Relaxed structures from a DFT study of Sb on Ga's site at the extrinsic stacking fault on (111) in GaAs (F-43m)

They can include metastable forms, forms that only their symmetry keeps from distorting, and reference structures, such as a clean host or a free molecule. Many lattices were held, and may come from another functional. Learned potentials proposed many of the starting structures, and made any amorphous part.

A periodic cell with the fault and a point defect at one site (84 As, 83 Ga and 1 Sb atoms), relaxed in r2SCAN:
168
Lattice="12.0318 -6.9465 0 0 13.8931 0 0 0 22.9622" pbc="T T T"
Ga 2.009 3.517 0.05
Ga 4.058 -0.027 0.052
Ga 11.995 6.92 0.052
As 6.023 -3.476 2.44
As 10.031 -3.476 2.436
As 8.026 -0.006 2.441
As 6.018 3.471 2.435
As 10.026 3.471 2.44
As 0.004 6.947 2.439
As 4.011 6.948 2.44
As 8.023 6.941 2.44
As 2.009 10.419 2.435
As 4.042 -0.018 2.49
As 2.008 3.502 2.488
As 12.008 6.929 2.49
Ga 6.04 -1.173 3.291
Ga 10.033 -1.16 3.253
Ga 0.001 2.315 3.263
Ga 4.016 2.315 3.263
Ga 8.023 2.31 3.253
Ga 2.008 5.811 3.29
Ga 6.016 5.787 3.253
Ga 10.009 5.774 3.29
Ga 0.002 9.262 3.253
Ga 4.016 9.263 3.253
Ga 8.027 9.257 3.253
Ga 2.01 12.731 3.262
As 8.028 -4.634 5.707
As 6.032 -1.167 5.734
As 10.032 -1.162 5.707
As 0.002 2.315 5.716
As 4.017 2.315 5.716
As 8.022 2.313 5.707
As 2.009 5.8 5.734
As 6.018 5.785 5.707
As 10.019 5.78 5.734
As 0.004 9.262 5.707
As 4.013 9.263 5.707
As 2.009 12.731 5.716
Ga 4.017 -2.318 6.538
Ga 8.035 -2.323 6.544
Ga 2.01 1.156 6.533
Ga 6.022 1.155 6.537
Ga 10.03 1.156 6.522
Ga 0.004 4.632 6.538
Ga 4.014 4.632 6.537
Ga 8.016 4.624 6.543
Ga 2.01 8.113 6.543
Ga 6.019 8.102 6.521
Ga 10.029 8.101 6.537
Ga 0.002 11.574 6.537
As 10.03 -5.791 9.004
As 4.014 -2.317 9.004
As 8.029 -2.32 9.008
As 2.008 1.156 9.001
As 6.019 1.156 9.004
As 10.03 1.156 8.986
As 0.003 4.629 9.004
As 4.014 4.629 9.004
As 8.02 4.626 9.007
As 2.009 8.108 9.007
As 6.019 8.102 8.986
As 0.003 11.576 9.004
Ga 2.008 -1.159 9.821
Ga 6.021 -1.161 9.817
Ga 10.031 -1.153 9.814
Ga 0.003 2.313 9.822
Ga 4.013 2.313 9.821
Ga 8.028 2.309 9.814
Ga 12.029 2.312 9.815
Ga 2.008 5.79 9.818
Ga 6.017 5.793 9.814
Ga 10.027 5.785 9.817
Ga 4.019 9.259 9.815
Ga 8.02 9.255 9.814
As 6.021 -1.161 12.269
As 10.028 -1.149 12.261
As -0.001 2.316 12.272
As 4.018 2.316 12.272
As 8.034 2.309 12.261
As 12.027 2.307 12.262
As 2.008 5.789 12.27
As 6.021 5.798 12.261
As 10.028 5.786 12.269
As 4.022 9.254 12.262
As 8.014 9.256 12.261
As 2.008 12.729 12.272
Ga 10.011 -3.465 13.062
Ga 4.016 -0.003 13.088
Ga 8.023 -0.001 13.093
Ga 2.008 3.474 13.088
Ga 6.037 3.482 13.063
Ga 10.031 3.472 13.093
Ga 0.002 6.943 13.094
Ga 4.014 6.943 13.093
Ga 8.025 6.946 13.093
Ga 2.008 10.399 13.064
Ga 6.017 10.418 13.094
Ga 0.001 13.89 13.09
As 10.002 -3.459 15.521
As 6.046 3.487 15.522
As 2.009 10.387 15.524
As 4.019 -0.005 15.559
As 8.024 0.002 15.563
As 2.009 3.476 15.559
As 10.034 3.47 15.564
As 0.001 6.942 15.565
As 4.017 6.942 15.563
As 8.026 6.948 15.563
As 6.016 10.416 15.564
As 0 13.889 15.56
Ga 12.002 -4.613 16.314
Ga 4.046 2.331 16.317
Ga 2.01 12.697 16.317
Ga 8.023 -4.631 16.384
Ga 6.024 -1.162 16.384
Ga 10.027 -1.158 16.384
Ga 8.027 2.316 16.384
Ga 2.009 5.791 16.384
Ga 6.023 5.788 16.384
Ga 10.027 5.785 16.384
Ga 0.005 9.257 16.385
Ga 4.014 9.257 16.384
As 11.813 -4.506 18.736
As 4.231 2.435 18.74
As 2.012 12.489 18.742
As 6.02 -1.16 18.841
As 10.006 -1.137 18.841
As 8.056 2.324 18.841
As 12.03 2.283 18.842
As 2.01 5.785 18.842
As 6.044 5.808 18.841
As 10.032 5.787 18.841
As 4.02 9.229 18.841
As 7.992 9.269 18.841
Ga 8.025 -2.317 19.666
Ga 12.008 -2.263 19.665
Sb 2.005 1.158 19.692
Ga 6.082 1.151 19.667
Ga 10.03 1.157 19.667
Ga 8.028 4.631 19.666
Ga 12.004 4.579 19.667
Ga 4.043 4.681 19.666
Ga 2.01 8.099 19.666
Ga 6.018 8.102 19.667
Ga 9.968 8.099 19.666
Ga 4.05 11.525 19.667
As 10.031 -5.791 22.124
As 8.023 -2.317 22.122
As 6.02 1.156 22.125
As 10.03 1.155 22.126
As 0.003 4.627 22.124
As 4.015 4.628 22.124
As 8.027 4.629 22.122
As 2.009 8.099 22.122
As 6.02 8.101 22.126
As 0.005 11.574 22.125
As 4.014 11.574 22.125
As 2.011 1.153 22.454
Ga 10.027 -3.475 22.944
Ga 8.027 -0.003 22.947
Ga 6.023 3.473 22.943
Ga 10.03 3.469 22.946
Ga 0.003 6.944 22.945
Ga 4.015 6.945 22.947
Ga 8.025 6.944 22.946
Ga 2.009 10.413 22.944
Ga 6.021 10.415 22.946

A periodic cell with the fault and a point defect at one site (84 As, 83 Ga and 1 Sb atoms), relaxed in r2SCAN:
168
Lattice="12.0318 -6.9465 0 0 13.8931 0 0 0 22.9622" pbc="T T T"
Ga 6.016 -3.473 0.004
Ga 10.009 -3.381 0.05
Ga 4.1 -0.029 0.05
Ga 9.956 3.412 0.05
Ga 6.017 3.475 0.004
Ga 2.024 3.566 0.05
Ga 0 6.947 0.004
Ga 7.933 6.918 0.05
Ga 2.076 10.359 0.05
As -0.001 0 2.178
As 6.013 -3.471 2.455
As 10.042 -3.476 2.483
As 4 -0.011 2.483
As 8.021 0.001 2.452
As 1.99 3.471 2.483
As 6.018 3.475 2.455
As 10.021 3.489 2.483
As 0 6.944 2.455
As 4.01 6.947 2.452
As 8.031 6.935 2.483
As 2.01 10.435 2.483
Ga 1.906 -1.099 3.231
Ga 0 2.201 3.231
Ga 10.126 5.847 3.232
Ga 8.02 -4.629 3.262
Ga 6.016 -1.156 3.279
Ga 10.026 -1.158 3.278
Ga 4.012 2.317 3.261
Ga 8.022 2.316 3.278
Ga 2.005 5.789 3.278
Ga 6.016 5.791 3.278
Ga 0 9.261 3.261
Ga 4.01 9.263 3.278
As 8.025 -4.634 5.718
As 1.998 -1.154 5.698
As 6.018 -1.16 5.728
As 10.027 -1.155 5.728
As 0 2.307 5.698
As 4.006 2.313 5.718
As 8.018 2.314 5.728
As 2.005 5.792 5.728
As 6.013 5.787 5.728
As 10.033 5.793 5.698
As 0 9.267 5.718
As 4.013 9.261 5.728
Ga 10.036 -5.794 6.538
Ga 3.999 -2.309 6.531
Ga 8.023 -2.32 6.544
Ga 1.996 1.152 6.538
Ga 6.011 1.159 6.544
Ga 10.03 1.161 6.545
Ga 0 4.617 6.532
Ga 4.009 4.626 6.544
Ga 8.033 4.637 6.532
Ga 2.002 8.108 6.544
Ga 6.021 8.105 6.544
Ga 0 11.588 6.538
As 10.026 -5.79 9.009
As 4.007 -2.314 9.005
As 8.02 -2.318 9.012
As 2.006 1.157 9.009
As 6.015 1.159 9.012
As 10.029 1.157 9.012
As 0 4.626 9.004
As 4.012 4.628 9.012
As 8.025 4.632 9.004
As 2.003 8.103 9.012
As 6.017 8.105 9.012
As 0 11.577 9.009
Ga 2.003 -1.158 9.828
Ga 6.013 -1.158 9.823
Ga 10.027 -1.162 9.823
Ga 0 2.312 9.828
Ga 4.009 2.313 9.831
Ga 8.023 2.316 9.823
Ga 2.005 5.785 9.823
Ga 6.018 5.789 9.823
Ga 10.028 5.789 9.828
Ga 0 9.263 9.832
Ga 4.008 9.263 9.823
Ga 8.023 9.26 9.831
As 8.021 -4.632 12.284
As 2.004 -1.158 12.282
As 6.016 -1.156 12.276
As 10.025 -1.161 12.276
As 0.001 2.312 12.282
As 4.013 2.315 12.284
As 8.026 2.314 12.276
As 2.009 5.785 12.276
As 6.018 5.791 12.276
As 10.03 5.789 12.282
As 0.001 9.26 12.285
As 4.008 9.26 12.276
Ga 6.01 -3.471 13.092
Ga 10.029 -3.475 13.102
Ga 0.001 -0.001 13.111
Ga 4.011 -0.003 13.102
Ga 8.022 -0.001 13.101
Ga 2.005 3.472 13.102
Ga 6.023 3.476 13.092
Ga 10.027 3.474 13.103
Ga 0.001 6.937 13.092
Ga 4.011 6.945 13.1
Ga 8.023 6.944 13.103
Ga 2.007 10.42 13.103
As 6.001 -3.464 15.558
As 10.027 -3.476 15.573
As 0.002 0 15.585
As 4.011 0.001 15.573
As 8.023 0 15.573
As 2.008 3.471 15.573
As 6.034 3.482 15.558
As 10.03 3.473 15.573
As 0.002 6.927 15.558
As 4.013 6.946 15.573
As 8.024 6.948 15.573
As 2.005 10.42 15.573
Ga 8.003 -4.62 16.36
Ga 2.009 -1.159 16.405
Ga 6.016 -1.154 16.393
Ga 10.027 -1.162 16.393
Ga 0.002 2.317 16.405
Ga 4.032 2.326 16.36
Ga 8.028 2.315 16.393
Ga 2.01 5.785 16.393
Ga 6.02 5.792 16.392
Ga 10.027 5.788 16.405
Ga 0.002 9.239 16.36
Ga 4.008 9.262 16.393
As 7.97 -4.601 18.804
As 4.064 2.345 18.804
As 0.002 9.202 18.804
As 2.005 -1.157 18.867
As 6.012 -1.15 18.851
As 10.024 -1.165 18.851
As 0.001 2.314 18.867
As 8.031 2.317 18.851
As 2.011 5.781 18.851
As 6.022 5.796 18.851
As 10.03 5.79 18.867
As 4.003 9.263 18.851
Ga 9.957 -5.747 19.632
Ga 2.077 1.199 19.632
Ga 0.002 11.495 19.632
Ga 4.011 -2.315 19.668
Ga 8.013 -2.307 19.668
Ga 10.025 1.146 19.668
Ga 6.03 1.162 19.668
Ga 0.001 4.631 19.668
Ga 4.022 4.64 19.668
Ga 8.023 4.632 19.668
Ga 2.009 8.092 19.668
Ga 6.005 8.109 19.668
Sb 0 0.001 21.787
As 9.785 -5.648 22.116
As 4.016 -2.318 22.131
As 8.001 -2.297 22.128
As 10.022 1.132 22.128
As 6.042 1.168 22.128
As 2.248 1.298 22.116
As 0 4.638 22.13
As 4.032 4.649 22.127
As 8.017 4.629 22.13
As 2.01 8.078 22.128
As 5.99 8.114 22.128
As 0 11.298 22.116
Ga 8.021 0.001 22.959
Ga 4.01 6.947 22.959

A periodic cell with the fault and a point defect at one site (84 As, 83 Ga and 1 Sb atoms), relaxed in r2SCAN:
168
Lattice="12.0318 -6.9465 0 0 13.8931 0 0 0 22.9622" pbc="T T T"
Sb 0.926 13.354 0.359
As 9.99 -3.451 2.411
As 3.985 0.01 2.427
As 8.002 0.006 2.434
As 12.015 0.004 2.433
As 1.994 3.484 2.44
As 6.001 3.481 2.433
As 10.01 3.473 2.441
As 3.994 6.955 2.434
As 7.982 6.963 2.412
As 1.982 10.431 2.428
As 5.998 10.427 2.428
As 11.948 6.993 2.709
Ga 11.988 -4.525 3.302
Ga 5.994 -1.152 3.251
Ga 10.004 -1.149 3.25
Ga 4.003 2.317 3.257
Ga 8 2.319 3.255
Ga 12.024 2.316 3.258
Ga 1.99 5.802 3.256
Ga 5.995 5.799 3.251
Ga 9.913 5.77 3.302
Ga 3.993 9.273 3.251
Ga 8.005 9.269 3.257
Ga 2.002 12.734 3.341
As 12.02 -4.607 5.747
As 6.004 -1.155 5.709
As 10.017 -1.153 5.708
As 3.999 2.321 5.712
As 8.005 2.318 5.712
As 12.019 2.319 5.714
As 1.994 5.797 5.712
As 6.005 5.79 5.709
As 9.998 5.782 5.747
As 4 9.267 5.71
As 8.006 9.269 5.711
As 2.015 12.727 5.78
Ga 8.013 -2.308 6.533
Ga 6.003 1.158 6.536
Ga 10.012 1.161 6.534
Ga 3.999 4.638 6.533
Ga 1.997 8.112 6.538
Ga 6.003 8.105 6.533
Ga 10.008 8.113 6.541
Ga 12.022 -2.293 6.559
Ga 1.999 1.168 6.55
Ga 7.995 4.625 6.559
Ga 12.019 4.628 6.551
Ga 4.022 11.569 6.569
As 8.013 -2.312 9.002
As 12.022 -2.304 9.021
As 1.996 1.164 9.015
As 6.006 1.158 9.006
As 10.017 1.162 9.003
As 4 4.634 9.002
As 8.004 4.63 9.021
As 12.02 4.633 9.016
As 1.998 8.109 9.007
As 6.007 8.106 9.002
As 10.016 8.108 9.009
As 4.01 11.576 9.029
Ga 12.02 -4.625 9.829
Ga 6.014 -1.155 9.834
Ga 10.012 -1.151 9.828
Ga 4.003 2.32 9.828
Ga 8.011 2.313 9.828
Ga 12.022 2.315 9.829
Ga 2 5.795 9.828
Ga 6 5.794 9.828
Ga 10.013 5.792 9.829
Ga 4.005 9.258 9.834
Ga 8.01 9.266 9.823
Ga 1.997 12.738 9.828
As 12.024 -4.628 12.279
As 6.013 -1.157 12.283
As 10.015 -1.155 12.277
As 4.007 2.318 12.278
As 8.017 2.314 12.278
As 12.027 2.314 12.279
As 2.003 5.79 12.278
As 6.007 5.794 12.277
As 10.019 5.792 12.279
As 4.007 9.261 12.284
As 8.013 9.265 12.274
As 1.999 12.737 12.278
Ga 10.017 -3.471 13.098
Ga 4.006 0 13.098
Ga 8.015 0.002 13.108
Ga 12.025 -0.005 13.093
Ga 2 3.473 13.098
Ga 6.015 3.479 13.093
Ga 10.021 3.475 13.099
Ga 4.004 6.947 13.108
Ga 12.025 6.948 13.101
Ga 8.013 6.951 13.098
Ga 2.001 10.42 13.098
Ga 6.012 10.42 13.107
As 10.016 -3.472 15.564
As 4.009 -0.001 15.565
As 8.017 0 15.573
As 12.026 -0.014 15.558
As 2.001 3.468 15.565
As 6.024 3.482 15.558
As 10.028 3.476 15.566
As 4.006 6.946 15.574
As 12.025 6.948 15.568
As 8.013 6.951 15.564
As 2.004 10.418 15.565
As 6.018 10.416 15.576
Ga 12.018 -4.628 16.383
Ga 6.012 -1.16 16.39
Ga 10.021 -1.16 16.392
Ga 4.023 2.322 16.364
Ga 8.024 2.318 16.382
Ga 2.002 5.782 16.383
Ga 6.014 5.792 16.392
Ga 10.015 5.796 16.383
Ga -0.001 9.245 16.365
Ga 4.01 9.263 16.39
Ga 8.024 9.258 16.407
Ga 2.001 12.736 16.379
As 11.993 -4.629 18.833
As 6.016 -1.163 18.844
As 10.021 -1.166 18.846
As 4.034 2.324 18.813
As 8.025 2.317 18.835
As 2.004 5.78 18.835
As 6.019 5.793 18.846
As 10.003 5.817 18.832
As 0.002 9.232 18.814
As 4.013 9.259 18.844
As 2.006 12.732 18.834
As 8.039 9.249 18.861
Ga 1.997 1.187 19.549
Ga 12 4.619 19.548
Ga 8.017 -2.329 19.668
Ga 10.022 1.15 19.654
Ga 6.028 1.153 19.652
Ga 0.002 4.627 19.661
Ga 4.013 4.635 19.654
Ga 8.023 4.628 19.662
Ga 2.014 8.092 19.652
Ga 6.024 8.111 19.669
Ga 4.013 11.573 19.664
Ga 10.026 8.102 19.781
As 2.176 1.338 21.988
As 11.957 4.388 21.987
As 8.031 -2.351 22.122
As 11.986 -2.315 22.118
As 10.029 1.132 22.115
As 6.094 1.162 22.107
As 4.032 4.637 22.114
As 7.995 4.666 22.118
As 2.039 8.03 22.107
As 6.049 8.109 22.122
As 3.992 11.585 22.117
As 10.25 7.972 22.211
Ga 10.018 -3.593 22.901
Ga 4.086 0.036 22.911
Ga 8.054 -0.044 22.939
Ga 9.922 3.429 22.949
Ga 6.023 3.471 22.938
Ga 1.989 3.582 22.948
Ga 0.003 6.937 22.938
Ga 4.064 6.936 22.939
Ga 8.119 7.009 22.902
Ga 2.01 10.332 22.912
Ga 6.008 10.422 22.928

A periodic cell with the fault and a point defect at one site (84 As, 83 Ga and 1 Sb atoms), relaxed in r2SCAN:
168
Lattice="12.0318 -6.9465 0 0 13.8931 0 0 0 22.9622" pbc="T T T"
Sb 0.004 -0.001 0.011
As 6.017 -3.473 2.434
As 10.028 -3.476 2.438
As 4.013 0 2.437
As 8.024 -0.002 2.44
As 2.01 3.47 2.437
As 6.021 3.473 2.435
As 10.031 3.471 2.438
As 0.003 6.942 2.435
As 4.014 6.945 2.44
As 8.025 6.947 2.437
As 2.007 10.418 2.437
As 0.003 -0.001 2.776
Ga 8.021 -4.63 3.258
Ga 2.05 -1.183 3.326
Ga 6.02 -1.159 3.258
Ga 10.029 -1.159 3.259
Ga 4.018 2.316 3.258
Ga 8.024 2.313 3.258
Ga 0.004 2.363 3.326
Ga 2.01 5.788 3.258
Ga 6.019 5.788 3.258
Ga 9.988 5.763 3.326
Ga 0.003 9.256 3.258
Ga 4.014 9.26 3.258
As 8.024 -4.632 5.712
As 6.02 -1.164 5.714
As 10.032 -1.156 5.714
As 4.014 2.314 5.712
As 8.02 2.315 5.714
As 2.005 5.79 5.714
As 6.018 5.783 5.714
As 0.003 9.26 5.712
As 4.018 9.262 5.714
As 2.037 -1.176 5.762
As 0.003 2.348 5.763
As 10 5.771 5.762
Ga 10.028 -5.789 6.541
Ga 8.028 -2.314 6.533
Ga 2.011 1.158 6.541
Ga 6.019 1.152 6.533
Ga 10.026 1.158 6.533
Ga 4.01 4.632 6.533
Ga 2.013 8.105 6.533
Ga 6.019 8.099 6.533
Ga 0.003 11.574 6.54
Ga 4.034 -2.329 6.574
Ga 8.004 4.617 6.574
Ga 0.003 4.654 6.574
As 10.028 -5.789 9.008
As 4.024 -2.324 9.032
As 8.026 -2.317 9.002
As 2.009 1.157 9.008
As 6.016 1.155 9.001
As 10.028 1.158 9.002
As 0.002 4.643 9.033
As 4.011 4.629 9.001
As 8.012 4.623 9.032
As 2.008 8.105 9.001
As 6.02 8.101 9.001
As 0.002 11.574 9.008
Ga 8.023 -4.632 9.824
Ga 2.009 -1.161 9.824
Ga 6.027 -1.157 9.829
Ga 10.022 -1.153 9.829
Ga 0.002 2.316 9.824
Ga 4.013 2.315 9.824
Ga 8.021 2.305 9.829
Ga 2.014 5.794 9.829
Ga 6.009 5.79 9.829
Ga 10.027 5.786 9.824
Ga 0.002 9.259 9.824
Ga 4.015 9.251 9.829
As 8.02 -4.63 12.274
As 2.007 -1.159 12.274
As 6.023 -1.154 12.276
As 10.023 -1.158 12.276
As 0.002 2.313 12.274
As 4.016 2.316 12.274
As 8.026 2.308 12.276
As 2.014 5.789 12.276
As 6.014 5.793 12.276
As 10.029 5.788 12.274
As 0.002 9.257 12.274
As 4.011 9.254 12.275
Ga 6.01 -3.47 13.086
Ga 10.028 -3.474 13.092
Ga 0.002 -0.002 13.097
Ga 4.013 -0.001 13.092
Ga 8.023 -0.002 13.108
Ga 2.008 3.473 13.092
Ga 6.025 3.476 13.086
Ga 10.028 3.471 13.092
Ga 0.002 6.937 13.086
Ga 4.013 6.945 13.108
Ga 8.022 6.945 13.092
Ga 2.008 10.417 13.092
As 6.003 -3.466 15.549
As 6.035 3.481 15.549
As 0.003 6.927 15.549
As 10.027 -3.475 15.559
As 0.003 -0.001 15.566
As 4.014 0.001 15.559
As 8.024 -0.002 15.574
As 2.011 3.471 15.559
As 10.031 3.47 15.559
As 4.014 6.945 15.574
As 8.023 6.948 15.559
As 2.006 10.416 15.559
Ga 8.005 -4.621 16.355
Ga 2.011 -1.16 16.378
Ga 6.015 -1.157 16.384
Ga 10.03 -1.163 16.385
Ga 0.003 2.317 16.377
Ga 4.033 2.325 16.354
Ga 8.028 2.316 16.384
Ga 2.008 5.783 16.384
Ga 6.023 5.79 16.384
Ga 10.027 5.786 16.377
Ga 0.003 9.239 16.355
Ga 4.01 9.263 16.384
As 7.998 -4.617 18.799
As 2.013 -1.163 18.833
As 6.018 -1.157 18.84
As 10.029 -1.163 18.84
As 0.003 2.319 18.833
As 4.041 2.329 18.799
As 8.028 2.314 18.84
As 2.01 5.784 18.84
As 6.022 5.789 18.84
As 10.025 5.785 18.833
As 0.003 9.229 18.799
As 4.011 9.26 18.84
Ga 9.999 -5.772 19.589
Ga 2.04 1.174 19.587
Ga 0.003 11.54 19.588
Ga 4.018 -2.319 19.659
Ga 8.022 -2.316 19.657
Ga 6.022 1.158 19.657
Ga 10.03 1.153 19.657
Ga 0.004 4.633 19.66
Ga 4.017 4.631 19.657
Ga 8.022 4.628 19.66
Ga 2.009 8.1 19.657
Ga 6.017 8.104 19.657
As 9.817 -5.667 22.013
As 2.223 1.28 22.011
As 0.003 11.328 22.012
As 4.013 -2.317 22.117
As 8.001 -2.295 22.115
As 10.023 1.123 22.116
As 6.05 1.166 22.115
As 0.004 4.627 22.118
As 8.027 4.63 22.118
As 4.039 4.651 22.115
As 2.016 8.071 22.115
As 5.989 8.112 22.116
Ga 6.018 -3.474 22.94
Ga 10.003 -3.422 22.941
Ga 4.074 -0.004 22.941
Ga 8.024 -0.002 22.943
Ga 9.998 3.42 22.941
Ga 2.038 3.524 22.941
Ga 6.022 3.473 22.941
Ga 0.004 6.942 22.941
Ga 4.014 6.945 22.943
Ga 7.966 6.943 22.941
Ga 2.041 10.367 22.941
